Relaxed structures: I-42d CuAlS2(101) on C2/m HgCdO2(100)

3 cells of CuAlS2(101) on 4 of HgCdO2(100), with [11-1] along [001]; the film is strained by +0.8% and −4.0% in the plane and +1.9% along its normal. The learned potential PET-MAD placed the film on the substrate, for up to three pairs of terminations. DFT then relaxed up to 6 Å on each side of the interface, with the rest of the substrate held and the rest of the film rigid, and the same atoms of each slab alone.

The interface (24 Al, 32 Cd, 24 Cu, 32 Hg, 64 O and 48 S atoms), relaxed in r2SCAN+rVV10:
224
Lattice="0 6.4658 0 -13.853 0 0 0 0 56" pbc="T T F"
O -12.12 3.6 7.323
O -8.657 3.6 7.323
O -5.194 3.6 7.323
O -1.731 3.6 7.323
Hg -12.12 5.488 7.847
Hg -8.657 5.488 7.847
Hg -5.194 5.488 7.847
Hg -1.73 5.488 7.847
Cd -10.39 2.368 7.955
Cd -6.927 2.368 7.955
Cd -3.464 2.368 7.955
Cd 0 2.368 7.955
O -12.122 0.922 8.398
O -8.659 0.922 8.398
O -5.196 0.922 8.398
O -1.732 0.922 8.398
O -10.389 2.713 10.2
O -6.926 2.713 10.2
O -3.463 2.713 10.2
O 0.001 2.713 10.2
Cd -12.122 1.331 10.734
Cd -8.659 1.331 10.734
Cd -5.196 1.331 10.734
Cd -1.732 1.331 10.734
Hg -10.39 4.574 10.812
Hg -6.926 4.574 10.812
Hg -3.463 4.574 10.812
Hg 0 4.574 10.812
O -10.391 6.443 11.405
O -6.928 6.443 11.405
O -3.465 6.443 11.405
O -0.002 6.443 11.405
O -12.121 1.889 12.975
O -8.658 1.889 12.975
O -5.195 1.889 12.975
O -1.732 1.889 12.975
Cd -10.39 0.526 13.66
Cd -6.927 0.526 13.66
Cd -3.463 0.526 13.66
Cd 0 0.526 13.66
Hg -12.121 3.759 13.66
Hg -8.658 3.759 13.66
Hg -5.195 3.759 13.66
Hg -1.732 3.759 13.66
O -12.121 5.628 14.346
O -8.658 5.628 14.346
O -5.195 5.628 14.346
O -1.732 5.628 14.346
O -10.39 1.137 15.889
O -6.927 1.137 15.889
O -3.463 1.137 15.889
O 0 1.137 15.889
Hg -10.39 3.007 16.574
Hg -6.927 3.007 16.574
Hg -3.463 3.007 16.574
Hg 0 3.007 16.574
Cd -12.121 6.24 16.574
Cd -8.658 6.24 16.574
Cd -5.195 6.24 16.574
Cd -1.732 6.24 16.574
O -10.39 4.877 17.26
O -6.927 4.877 17.26
O -3.463 4.877 17.26
O 0 4.877 17.26
O -12.121 0.385 18.802
O -8.658 0.385 18.802
O -5.195 0.385 18.802
O -1.732 0.385 18.802
Hg -12.121 2.255 19.488
Hg -8.658 2.255 19.488
Hg -5.195 2.255 19.488
Hg -1.732 2.255 19.488
Cd -10.39 5.488 19.488
Cd -6.927 5.488 19.488
Cd -3.463 5.488 19.488
Cd 0 5.488 19.488
O -12.121 4.125 20.174
O -8.658 4.125 20.174
O -5.195 4.125 20.174
O -1.732 4.125 20.174
O -10.39 6.099 21.716
O -6.927 6.099 21.716
O -3.463 6.099 21.716
O 0 6.099 21.716
Hg -10.39 1.503 22.402
Hg -6.927 1.503 22.402
Hg -3.463 1.503 22.402
Hg 0 1.503 22.402
Cd -12.121 4.736 22.402
Cd -8.658 4.736 22.402
Cd -5.195 4.736 22.402
Cd -1.732 4.736 22.402
O -10.39 3.373 23.087
O -6.927 3.373 23.087
O -3.463 3.373 23.087
O 0 3.373 23.087
O -8.723 5.3 24.64
O -5.226 5.472 24.634
O -12.124 5.125 24.678
O -1.659 5.357 24.664
Cd -10.356 3.725 25.238
Hg -12.176 0.506 25.332
Hg -8.571 0.675 25.342
Hg -1.726 0.755 25.326
Hg -5.229 0.87 25.32
Cd -0.005 3.867 25.338
Cd -6.946 4.077 25.316
Cd -3.475 4.091 25.271
O -12.211 2.363 25.971
O -8.476 2.524 26.022
O -1.779 2.631 25.973
O -5.216 2.754 25.962
O -10.467 4.059 27.375
O -3.46 4.906 27.473
O -7.128 4.791 27.633
O -13.809 4.193 27.825
Hg -10.063 5.885 27.974
Hg -3.516 0.332 28.109
Cd -1.91 3.393 28.132
Cd -5.237 3.561 28.079
Cd -12.083 2.765 28.163
Cd -8.574 3.083 28.256
O -3.576 2.229 28.673
Hg -6.988 0.087 28.756
O -9.692 1.18 28.789
Hg -13.174 5.843 28.816
O -6.806 2.106 29.377
O -12.217 1.026 29.516
Al -10.642 1.145 30.402
S -10.392 3.403 30.395
S -1.346 0.645 30.545
S -5.582 4.84 30.473
Al -6.272 2.711 30.952
S -13.621 3.917 31.365
S -8.944 6.33 31.398
S -4.421 1.637 31.584
Al -1.296 5.396 31.898
Al -0.131 1.803 32.075
Al -9.429 4.286 32.17
Al -4.9 6.055 32.226
S -12.058 0.817 32.556
S -7.666 2.968 32.716
S -3.129 4.843 32.946
Cu -12.761 5.184 33.15
Cu -8.171 0.815 33.312
Cu -3.522 2.628 33.386
S -1.496 1.768 33.927
S -10.842 4.051 33.931
S -6.297 6.108 33.993
Cu -11.335 1.842 34.447
Cu -6.69 3.931 34.522
Cu -2.021 6.082 34.486
S -9.467 0.715 35.197
S -4.842 2.809 35.224
S -0.139 4.966 35.161
Al -5.305 0.67 35.729
Al -0.659 2.834 35.73
Al -9.902 5.029 35.727
S -12.669 1.741 36.353
S -8.052 3.897 36.353
S -3.434 6.052 36.353
Al -8.539 1.771 36.952
Al -3.921 3.927 36.952
Al -13.157 6.082 36.952
S -6.658 0.692 37.517
S -2.041 2.847 37.517
S -11.276 5.002 37.517
Cu -2.54 0.708 38.131
Cu -11.776 2.863 38.131
Cu -7.158 5.019 38.131
S -9.886 1.757 38.759
S -5.268 3.912 38.759
S -0.651 6.067 38.759
Cu -5.745 1.751 39.321
Cu -1.127 3.906 39.321
Cu -10.363 6.062 39.321
S -3.873 0.638 39.993
S -13.108 2.794 39.993
S -8.491 4.949 39.993
Al -13.58 0.657 40.532
Al -8.962 2.813 40.532
Al -4.344 4.968 40.532
S -7.113 1.706 41.153
S -2.495 3.861 41.153
S -11.73 6.016 41.153
Al -2.982 1.736 41.752
Al -12.218 3.891 41.752
Al -7.6 6.046 41.752
S -1.102 0.656 42.318
S -10.337 2.811 42.318
S -5.72 4.966 42.318
Cu -10.837 0.672 42.931
Cu -6.219 2.828 42.931
Cu -1.601 4.983 42.931
S -4.33 1.721 43.559
S -13.565 3.876 43.559
S -8.947 6.032 43.559
Cu -0.179 1.714 44.115
Cu -9.415 3.869 44.115
Cu -4.797 6.024 44.115
S -12.155 0.609 44.794
S -7.537 2.764 44.794
S -2.919 4.919 44.794
Al -8.021 0.633 45.321
Al -3.403 2.788 45.321
Al -12.638 4.943 45.321
S -1.582 1.613 45.916
S -10.818 3.768 45.916
S -6.2 5.923 45.916
Al -11.346 1.665 46.671
Al -6.729 3.82 46.671
Al -2.111 5.975 46.671
S -9.435 0.47 47.08
S -4.817 2.626 47.08
S -0.199 4.781 47.08
Cu -4.805 0.332 47.402
Cu -0.188 2.487 47.402
Cu -9.423 4.643 47.402
Cu -13.18 0.006 48.049
Cu -8.563 2.161 48.049
Cu -3.945 4.316 48.049
S -12.341 1.851 48.656
S -7.723 4.007 48.656
S -3.105 6.162 48.656

The strained slab of I-42d CuAlS2(101) alone (24 Al, 24 Cu and 48 S atoms), relaxed in r2SCAN+rVV10:
96
Lattice="0 6.4658 0 -13.853 0 0 0 0 32" pbc="T T F"
S -1.114 0.687 6.86
S -10.348 2.841 6.861
S -5.731 4.997 6.86
S -4.29 1.725 7.822
S -13.526 3.88 7.822
S -8.907 6.036 7.822
Al -10.503 1.041 8.029
Al -5.886 3.197 8.028
Al -1.268 5.353 8.029
Al -0.26 1.842 8.529
Al -9.495 3.998 8.53
Al -4.878 6.152 8.529
S -12.288 0.679 9.278
S -7.67 2.834 9.278
S -3.053 4.989 9.278
Cu -8.196 0.639 9.697
Cu -3.579 2.794 9.697
Cu -12.815 4.95 9.697
S -1.583 1.82 10.39
S -10.819 3.976 10.39
S -6.201 6.131 10.39
Cu -11.275 1.813 10.964
Cu -6.657 3.968 10.964
Cu -2.039 6.123 10.963
S -9.421 0.656 11.653
S -4.804 2.811 11.653
S -0.186 4.966 11.653
Al -5.28 0.671 12.187
Al -0.662 2.826 12.187
Al -9.898 4.982 12.187
S -12.658 1.729 12.812
S -8.041 3.884 12.812
S -3.423 6.039 12.812
Al -8.528 1.759 13.41
Al -3.91 3.914 13.41
Al -13.146 6.07 13.41
S -6.647 0.679 13.976
S -2.03 2.834 13.976
S -11.265 4.99 13.976
Cu -2.529 0.696 14.589
Cu -11.765 2.851 14.589
Cu -7.147 5.006 14.589
S -9.875 1.744 15.218
S -5.258 3.9 15.218
S -0.64 6.055 15.218
Cu -5.734 1.739 15.779
Cu -1.116 3.894 15.779
Cu -10.352 6.049 15.779
S -3.862 0.626 16.452
S -13.097 2.781 16.452
S -8.48 4.936 16.452
Al -13.569 0.645 16.991
Al -8.951 2.8 16.991
Al -4.333 4.956 16.991
S -7.102 1.693 17.612
S -2.484 3.848 17.612
S -11.72 6.004 17.612
Al -2.972 1.723 18.21
Al -12.207 3.879 18.21
Al -7.589 6.034 18.21
S -1.091 0.643 18.776
S -10.326 2.799 18.776
S -5.709 4.954 18.776
Cu -10.826 0.66 19.389
Cu -6.208 2.815 19.389
Cu -1.591 4.971 19.389
S -4.319 1.709 20.018
S -13.554 3.864 20.018
S -8.936 6.019 20.018
Cu -0.168 1.701 20.573
Cu -9.404 3.856 20.573
Cu -4.786 6.012 20.573
S -12.144 0.596 21.253
S -7.526 2.752 21.253
S -2.909 4.907 21.253
Al -8.01 0.62 21.78
Al -3.392 2.776 21.78
Al -12.627 4.931 21.78
S -1.571 1.601 22.374
S -10.807 3.756 22.374
S -6.189 5.911 22.374
Al -11.335 1.652 23.13
Al -6.718 3.807 23.13
Al -2.1 5.963 23.13
S -9.424 0.458 23.538
S -4.806 2.613 23.538
S -0.189 4.769 23.538
Cu -4.795 0.32 23.861
Cu -0.177 2.475 23.861
Cu -9.412 4.63 23.861
Cu -8.552 2.148 24.508
Cu -3.934 4.304 24.508
Cu -13.169 6.459 24.508
S -12.33 1.839 25.114
S -7.712 3.994 25.114
S -3.094 6.149 25.114

The interface (24 Al, 32 Cd, 24 Cu, 32 Hg, 64 O and 48 S atoms), relaxed in r2SCAN+rVV10:
224
Lattice="0 6.4658 0 -13.853 0 0 0 0 56" pbc="T T F"
O -12.12 3.6 7.267
O -8.657 3.6 7.267
O -5.194 3.6 7.267
O -1.731 3.6 7.267
Hg -12.12 5.488 7.791
Hg -8.657 5.488 7.791
Hg -5.194 5.488 7.791
Hg -1.73 5.488 7.791
Cd -10.39 2.368 7.899
Cd -6.927 2.368 7.899
Cd -3.464 2.368 7.899
Cd 0 2.368 7.899
O -12.122 0.922 8.342
O -8.659 0.922 8.342
O -5.196 0.922 8.342
O -1.732 0.922 8.342
O -10.389 2.713 10.143
O -6.926 2.713 10.143
O -3.463 2.713 10.143
O 0.001 2.713 10.143
Cd -12.122 1.331 10.678
Cd -8.659 1.331 10.678
Cd -5.196 1.331 10.678
Cd -1.732 1.331 10.678
Hg -10.39 4.574 10.756
Hg -6.926 4.574 10.756
Hg -3.463 4.574 10.756
Hg 0 4.574 10.756
O -10.391 6.443 11.349
O -6.928 6.443 11.349
O -3.465 6.443 11.349
O -0.002 6.443 11.349
O -12.121 1.889 12.918
O -8.658 1.889 12.918
O -5.195 1.889 12.918
O -1.732 1.889 12.918
Cd -10.39 0.526 13.604
Cd -6.927 0.526 13.604
Cd -3.463 0.526 13.604
Cd 0 0.526 13.604
Hg -12.121 3.759 13.604
Hg -8.658 3.759 13.604
Hg -5.195 3.759 13.604
Hg -1.732 3.759 13.604
O -12.121 5.628 14.289
O -8.658 5.628 14.289
O -5.195 5.628 14.289
O -1.732 5.628 14.289
O -10.39 1.137 15.832
O -6.927 1.137 15.832
O -3.463 1.137 15.832
O 0 1.137 15.832
Hg -10.39 3.007 16.518
Hg -6.927 3.007 16.518
Hg -3.463 3.007 16.518
Hg 0 3.007 16.518
Cd -12.121 6.24 16.518
Cd -8.658 6.24 16.518
Cd -5.195 6.24 16.518
Cd -1.732 6.24 16.518
O -10.39 4.877 17.203
O -6.927 4.877 17.203
O -3.463 4.877 17.203
O 0 4.877 17.203
O -12.121 0.385 18.746
O -8.658 0.385 18.746
O -5.195 0.385 18.746
O -1.732 0.385 18.746
Hg -12.121 2.255 19.432
Hg -8.658 2.255 19.432
Hg -5.195 2.255 19.432
Hg -1.732 2.255 19.432
Cd -10.39 5.488 19.432
Cd -6.927 5.488 19.432
Cd -3.463 5.488 19.432
Cd 0 5.488 19.432
O -12.121 4.125 20.117
O -8.658 4.125 20.117
O -5.195 4.125 20.117
O -1.732 4.125 20.117
O -10.39 6.099 21.66
O -6.927 6.099 21.66
O -3.463 6.099 21.66
O 0 6.099 21.66
Hg -10.39 1.503 22.346
Hg -6.927 1.503 22.346
Hg -3.463 1.503 22.346
Hg 0 1.503 22.346
Cd -12.121 4.736 22.346
Cd -8.658 4.736 22.346
Cd -5.195 4.736 22.346
Cd -1.732 4.736 22.346
O -10.39 3.373 23.031
O -6.927 3.373 23.031
O -3.463 3.373 23.031
O 0 3.373 23.031
O -12.154 5.319 24.594
O -8.617 5.276 24.625
O -5.237 5.285 24.601
O -1.72 5.324 24.595
Hg -8.676 0.704 25.165
Hg -5.166 0.701 25.183
Cd -10.432 3.994 25.24
Hg -12.139 0.712 25.251
Hg -1.744 0.71 25.278
Cd -6.901 3.839 25.261
Cd -0.021 3.93 25.262
Cd -3.442 3.997 25.255
O -8.768 2.599 25.691
O -5.059 2.575 25.773
O -12.148 2.569 25.91
O -1.741 2.561 25.957
O -10.396 4.402 27.579
O -3.549 4.412 27.557
O -0.025 4.432 27.552
O -6.937 1.47 27.66
O -6.882 4.081 27.687
Cd -8.678 2.869 27.926
Hg -6.914 6.021 27.851
Cd -5.159 2.772 28.052
Cd -12.143 3.053 28.114
Hg -0.063 6.335 28.1
Cd -1.81 3.057 28.158
Hg -10.394 6.286 28.222
Hg -3.558 6.239 28.389
O -10.412 1.751 28.808
O -0.056 1.771 28.805
O -3.525 1.656 29.115
Cu -9.387 2.07 30.492
Cu -13.793 0.979 30.639
S -7.219 1.974 30.601
S -2.423 4.151 30.608
S -12.041 6.059 30.711
Cu -4.452 4.646 30.942
Cu -3.447 2.121 31.139
Cu -7.942 0.201 31.698
Cu -12.512 4.21 31.781
S -1.617 0.867 32.039
S -10.809 2.803 32.028
S -6.25 5.124 32.003
Al -11.349 0.647 32.527
Al -6.659 2.909 32.515
Al -1.957 5.144 32.544
S -4.725 1.872 33.071
S -9.45 6.074 33.208
S -0.201 3.979 33.32
Al -5.222 6.229 33.742
Al -0.669 1.838 33.826
Al -9.864 3.918 33.77
S -3.376 5.093 34.315
S -12.638 0.756 34.378
S -7.972 2.886 34.352
Cu -8.487 0.736 34.947
Cu -3.895 2.942 34.922
Cu -13.061 5.095 35.022
S -2.015 1.827 35.617
S -11.184 3.958 35.591
S -6.561 6.136 35.561
Cu -11.692 1.812 36.149
Cu -7.074 3.967 36.149
Cu -2.456 6.122 36.149
S -9.82 0.699 36.821
S -5.202 2.854 36.821
S -0.584 5.01 36.821
Al -5.673 0.718 37.36
Al -1.056 2.873 37.36
Al -10.291 5.029 37.36
S -13.06 1.766 37.981
S -8.442 3.922 37.981
S -3.824 6.077 37.981
Al -8.929 1.796 38.58
Al -4.311 3.952 38.58
Al -13.547 6.107 38.58
S -7.049 0.716 39.146
S -2.431 2.872 39.146
S -11.666 5.027 39.146
Cu -2.93 0.733 39.759
Cu -12.166 2.888 39.759
Cu -7.548 5.044 39.759
S -10.276 1.782 40.388
S -5.659 3.937 40.388
S -1.041 6.092 40.388
Cu -6.135 1.776 40.949
Cu -1.518 3.931 40.949
Cu -10.753 6.087 40.949
S -4.263 0.663 41.621
S -13.498 2.818 41.621
S -8.881 4.974 41.621
Al -0.117 0.682 42.16
Al -9.352 2.838 42.16
Al -4.734 4.993 42.16
S -7.503 1.73 42.781
S -2.885 3.886 42.781
S -12.121 6.041 42.781
Al -3.373 1.761 43.38
Al -12.608 3.916 43.38
Al -7.99 6.071 43.38
S -1.497 0.669 43.936
S -10.732 2.824 43.936
S -6.115 4.98 43.936
Cu -11.146 0.673 44.568
Cu -6.529 2.829 44.568
Cu -1.911 4.984 44.568
S -4.673 1.688 45.21
S -0.056 3.844 45.21
S -9.291 5.999 45.21
Cu -0.72 1.682 45.824
Cu -9.956 3.837 45.824
Cu -5.338 5.992 45.824
S -12.623 0.584 46.302
S -8.005 2.739 46.302
S -3.387 4.895 46.302
Al -8.386 0.588 47.031
Al -3.768 2.743 47.031
Al -13.004 4.898 47.031
Al -11.237 1.744 47.569
Al -6.619 3.899 47.569
Al -2.002 6.055 47.569
S -1.905 1.764 47.762
S -11.14 3.919 47.762
S -6.522 6.074 47.762
S -9.796 0.649 48.722
S -5.178 2.804 48.722
S -0.561 4.96 48.722

The strained slab of I-42d CuAlS2(101) alone (24 Al, 24 Cu and 48 S atoms), relaxed in r2SCAN+rVV10:
96
Lattice="0 6.4658 0 -13.853 0 0 0 0 32" pbc="T T F"
S -7.137 1.936 6.882
S -2.519 4.092 6.882
S -11.755 6.247 6.882
Cu -13.705 0.35 7.436
Cu -9.088 2.505 7.436
Cu -4.47 4.661 7.437
Cu -7.916 0.251 8.102
Cu -3.298 2.407 8.102
Cu -12.533 4.562 8.102
S -1.667 0.804 8.452
S -10.902 2.959 8.452
S -6.285 5.114 8.452
Al -11.298 0.726 8.852
Al -6.681 2.881 8.852
Al -2.063 5.036 8.852
S -4.815 1.836 9.617
S -0.197 3.991 9.617
S -9.433 6.146 9.617
Al -0.62 1.838 10.193
Al -9.855 3.993 10.193
Al -5.238 6.149 10.193
S -12.591 0.764 10.736
S -7.974 2.919 10.736
S -3.356 5.074 10.736
Cu -8.473 0.788 11.363
Cu -3.856 2.943 11.363
Cu -13.091 5.099 11.363
S -1.965 1.824 11.992
S -11.201 3.98 11.992
S -6.583 6.135 11.992
Cu -11.681 1.813 12.547
Cu -7.063 3.969 12.547
Cu -2.446 6.124 12.547
S -9.809 0.701 13.22
S -5.191 2.856 13.22
S -0.573 5.011 13.22
Al -5.662 0.72 13.758
Al -1.045 2.875 13.758
Al -10.28 5.03 13.758
S -13.049 1.768 14.38
S -8.431 3.923 14.38
S -3.813 6.079 14.38
Al -8.918 1.798 14.978
Al -4.301 3.954 14.978
Al -13.536 6.109 14.978
S -7.038 0.718 15.544
S -2.42 2.873 15.544
S -11.655 5.029 15.544
Cu -2.92 0.735 16.157
Cu -12.155 2.89 16.157
Cu -7.537 5.045 16.157
S -10.265 1.784 16.785
S -5.648 3.939 16.785
S -1.03 6.094 16.785
Cu -6.124 1.778 17.347
Cu -1.507 3.933 17.347
Cu -10.742 6.088 17.347
S -4.252 0.665 18.02
S -13.488 2.82 18.02
S -8.87 4.976 18.02
Al -0.106 0.684 18.558
Al -9.341 2.84 18.558
Al -4.724 4.995 18.558
S -7.492 1.732 19.18
S -2.875 3.888 19.18
S -12.11 6.043 19.18
Al -3.362 1.763 19.778
Al -12.597 3.918 19.778
Al -7.98 6.073 19.778
S -1.486 0.671 20.334
S -10.722 2.826 20.334
S -6.104 4.981 20.334
Cu -11.135 0.675 20.966
Cu -6.518 2.83 20.966
Cu -1.9 4.986 20.966
S -4.662 1.69 21.608
S -0.045 3.846 21.608
S -9.28 6.001 21.608
Cu -0.71 1.684 22.222
Cu -9.945 3.839 22.222
Cu -5.327 5.994 22.222
S -12.612 0.586 22.7
S -7.994 2.741 22.7
S -3.377 4.896 22.7
Al -8.375 0.59 23.43
Al -3.757 2.745 23.43
Al -12.993 4.9 23.43
Al -11.226 1.746 23.968
Al -6.609 3.901 23.968
Al -1.991 6.057 23.968
S -1.894 1.765 24.16
S -11.129 3.921 24.16
S -6.512 6.076 24.16
S -9.785 0.651 25.12
S -5.168 2.806 25.12
S -0.55 4.961 25.12
